Relaxed point defects in CuGaCd2S4 (I-42m)

Each is one defect in a periodic cell, named by the atoms that it adds and removes. Nearby atoms may have rearranged, and its site needn't be the most stable one. Unless it was free, the lattice is the bulk crystal's, which may come from another functional.

In in place of one Cd atom (Cd11Cu6Ga6InS24, charge +1), relaxed in r2SCAN:
48
Lattice="2.7781 -8.3343 -5.6481 2.7781 8.3343 -5.6481 8.3343 -2.7781 5.6481" pbc="T T T"
Cu 5.554 0.009 -11.278
Cd 5.542 -2.789 -8.471
In 5.555 2.777 -8.468
Cd 8.378 -0.041 -8.444
S 4.167 -4.187 -6.871
S 6.929 -1.388 -6.883
S 4.19 1.384 -6.924
Ga 5.57 -5.519 -5.652
Cu 8.338 -2.783 -5.651
Ga 11.104 -0.043 -5.651
Cu 2.782 -2.784 -5.633
Ga 5.594 -0.004 -5.643
Ga 5.51 5.566 -5.623
S 4.171 -6.921 -4.37
S 6.943 -4.179 -4.407
S 12.49 -4.189 -4.418
S 9.718 -1.376 -4.412
S 4.173 -1.344 -4.437
S 6.928 1.397 -4.422
S 4.169 4.162 -4.417
Cd 11.074 -2.818 -2.851
Cd 5.576 -2.738 -2.86
Cd 8.353 -5.562 -2.823
Cd 2.774 0.022 -2.825
Cd 8.318 0.011 -2.82
Cd 5.546 2.775 -2.801
Cd 11.073 2.823 -2.8
Cd 8.336 5.547 -2.819
S 4.133 -4.157 -1.269
S 9.721 -9.712 -1.231
S 6.985 -6.963 -1.216
S 9.717 -4.166 -1.213
S 1.4 -1.38 -1.223
S 6.952 -1.408 -1.233
S 4.132 1.402 -1.204
S 9.704 1.402 -1.236
S 6.961 4.151 -1.229
Cu 5.557 -5.557 -0.012
Ga 8.338 -2.775 -0.008
Cu 5.56 0.001 -0.002
Cu 11.113 0.003 -0.016
Ga 8.33 2.773 0
S 6.949 -4.153 1.207
S 4.158 -1.418 1.212
S 9.719 -1.399 1.21
S 6.956 1.397 1.223
S 9.723 -6.97 1.275
Cd 8.337 -0.002 2.806

In in place of one Cd atom (Cd11Cu6Ga6InS24, charge -1), relaxed in r2SCAN:
48
Lattice="2.7781 -8.3343 -5.6481 2.7781 8.3343 -5.6481 8.3343 -2.7781 5.6481" pbc="T T T"
In 5.052 2.33 -8.713
Cd 5.548 -2.677 -8.432
S 4.229 -4.165 -6.896
S 6.943 -1.326 -6.829
S 4.043 1.253 -6.292
Cu 2.797 -8.297 -5.656
Ga 5.681 -5.548 -5.728
Cu 2.84 -2.689 -5.711
Cu 8.256 2.77 -5.725
Ga 5.537 5.494 -5.715
Cu 8.384 -2.737 -5.643
Ga 5.581 -0.075 -5.426
Cu 2.681 2.869 -5.408
S 4.308 -6.899 -4.553
S 6.997 -4.169 -4.443
S 12.485 -4.135 -4.411
S 9.752 -1.337 -4.407
S 4.24 -1.552 -4.271
S 7.038 1.33 -4.335
S 4.184 4.252 -4.331
Cd 5.51 -8.342 -2.894
Cd 2.809 -0.038 -2.855
Cd 5.635 2.802 -2.872
Cd 8.381 -5.528 -2.813
Cd 11.308 -2.554 -2.753
Cd 11.079 2.764 -2.84
Cd 5.512 -3.05 -2.704
Cd 8.363 -0.068 -2.72
S 6.903 -6.938 -1.32
S 3.907 -4.379 -1.32
S 9.754 -4.054 -1.306
S 1.387 -1.418 -1.259
S 4.246 1.39 -1.321
S 9.653 -9.676 -1.208
S 6.918 -1.492 -1.234
S 9.73 1.393 -1.17
S 6.992 4.174 -1.231
Ga 8.276 -8.245 -0.019
Ga 8.323 -2.82 0.004
Cu 5.567 -0.023 -0.024
Ga 8.349 2.802 0.025
S 9.646 -6.76 1.05
S 6.894 -4.185 1.193
S 4.133 -1.435 1.17
S 6.961 1.399 1.217
S 9.589 -1.445 1.34
Cd 5.56 -2.747 2.797
Cd 8.288 0.039 2.891
